Relaxed structures: Fm-3m Al(111) on P63/mmc GaS(0001)

7 cells of Al(111) on 4 of GaS(0001), with [12-3] along [11-20]; the film is strained by −3.8% and −3.8% in the plane and +3.0% along its normal. The learned potential PET-MAD placed the film on the substrate, for up to three pairs of terminations. DFT then relaxed up to 6 Å on each side of the interface, with the rest of the substrate held and the rest of the film rigid, and the same atoms of each slab alone.

The interface (Al42Ga24S24), relaxed in r2SCAN+rVV10:
90
Lattice="7.1568 0 0 -3.5784 6.198 0 0 0 50.4" pbc="T T F"
S 0 2.069 7.675
S 3.578 2.069 7.675
S -1.789 5.168 7.675
S 1.789 5.168 7.675
Ga 1.789 1.036 8.755
Ga 5.368 1.036 8.755
Ga 0 4.135 8.755
Ga 3.578 4.135 8.755
Ga 1.791 1.032 11.201
Ga 5.37 1.032 11.201
Ga 0.002 4.131 11.201
Ga 3.58 4.131 11.201
S 0 2.066 12.277
S 3.578 2.066 12.277
S -1.789 5.165 12.277
S 1.789 5.165 12.277
S 1.789 1.033 15.428
S 5.368 1.033 15.428
S 0 4.132 15.428
S 3.578 4.132 15.428
Ga 0 2.066 16.502
Ga 3.578 2.066 16.502
Ga -1.789 5.165 16.502
Ga 1.789 5.165 16.502
Ga 0 2.066 18.939
Ga 3.578 2.066 18.939
Ga -1.789 5.165 18.939
Ga 1.789 5.165 18.939
S 1.789 1.033 20.012
S 5.368 1.033 20.012
S 0 4.132 20.012
S 3.578 4.132 20.012
S 0 2.066 23.164
S 3.578 2.066 23.164
S -1.789 5.165 23.164
S 1.789 5.165 23.164
Ga 1.79 1.033 24.231
Ga 5.368 1.033 24.23
Ga 0 4.132 24.228
Ga 3.578 4.131 24.231
Ga 1.789 1.032 26.661
Ga 5.369 1.031 26.658
Ga -0.002 4.132 26.654
Ga 3.577 4.129 26.659
S -0.002 2.07 27.74
S -1.792 5.163 27.74
S 1.787 5.161 27.74
S 3.582 2.063 27.754
Al 3.786 2.085 30.904
Al 5.832 0.318 30.996
Al 1.23 1.196 31.001
Al -0.818 2.977 30.978
Al 1.737 3.853 30.982
Al 4.29 4.742 30.988
Al -0.302 5.629 30.997
Al 5.297 1.803 33.345
Al 3.258 3.57 33.346
Al 0.189 0.03 33.369
Al 2.748 0.92 33.352
Al 0.701 2.69 33.361
Al -1.344 4.456 33.358
Al 1.21 5.343 33.363
Al 4.273 0.637 35.711
Al -0.327 1.522 35.711
Al 2.229 2.408 35.711
Al 4.785 3.293 35.711
Al 0.184 4.178 35.711
Al 2.74 5.064 35.711
Al -1.861 5.949 35.711
Al 5.807 0.342 38.078
Al 1.206 1.227 38.078
Al 3.762 2.112 38.078
Al -0.839 2.998 38.078
Al 1.717 3.883 38.078
Al 4.273 4.769 38.078
Al -0.328 5.654 38.078
Al 0.185 0.041 40.441
Al 2.741 0.926 40.441
Al 5.297 1.812 40.441
Al 0.696 2.697 40.441
Al 3.252 3.583 40.441
Al -1.349 4.468 40.441
Al 1.207 5.353 40.441
Al 4.274 0.635 42.805
Al -0.326 1.521 42.805
Al 2.23 2.406 42.805
Al 4.786 3.292 42.805
Al 0.185 4.177 42.805
Al 2.741 5.062 42.805
Al -1.86 5.948 42.805

The strained slab of Fm-3m Al(111) alone (Al42), relaxed in r2SCAN+rVV10:
42
Lattice="7.1568 0 0 -3.5784 6.198 0 0 0 25.6" pbc="T T F"
Al 5.829 0.326 6.886
Al 1.227 1.212 6.886
Al 3.783 2.097 6.889
Al -0.818 2.982 6.885
Al 1.739 3.868 6.886
Al 4.294 4.753 6.883
Al -0.307 5.64 6.886
Al 0.212 0.028 9.256
Al 2.768 0.914 9.259
Al 5.322 1.799 9.258
Al 0.722 2.686 9.258
Al 3.278 3.571 9.258
Al -1.322 4.455 9.256
Al 1.233 5.341 9.258
Al 4.298 0.621 11.624
Al -0.302 1.506 11.624
Al 2.254 2.392 11.624
Al 4.81 3.277 11.624
Al 0.209 4.162 11.624
Al 2.765 5.048 11.624
Al -1.836 5.933 11.624
Al 5.832 0.326 13.99
Al 1.231 1.211 13.99
Al 3.787 2.096 13.99
Al -0.814 2.982 13.99
Al 1.743 3.867 13.99
Al 4.298 4.753 13.99
Al -0.302 5.638 13.99
Al 0.21 0.025 16.353
Al 2.766 0.911 16.353
Al 5.322 1.796 16.353
Al 0.721 2.681 16.353
Al 3.277 3.567 16.353
Al -1.324 4.452 16.353
Al 1.232 5.338 16.353
Al 4.3 0.62 18.717
Al -0.301 1.505 18.717
Al 2.255 2.39 18.717
Al 4.811 3.276 18.717
Al 0.21 4.161 18.717
Al 2.766 5.047 18.717
Al -1.835 5.932 18.717
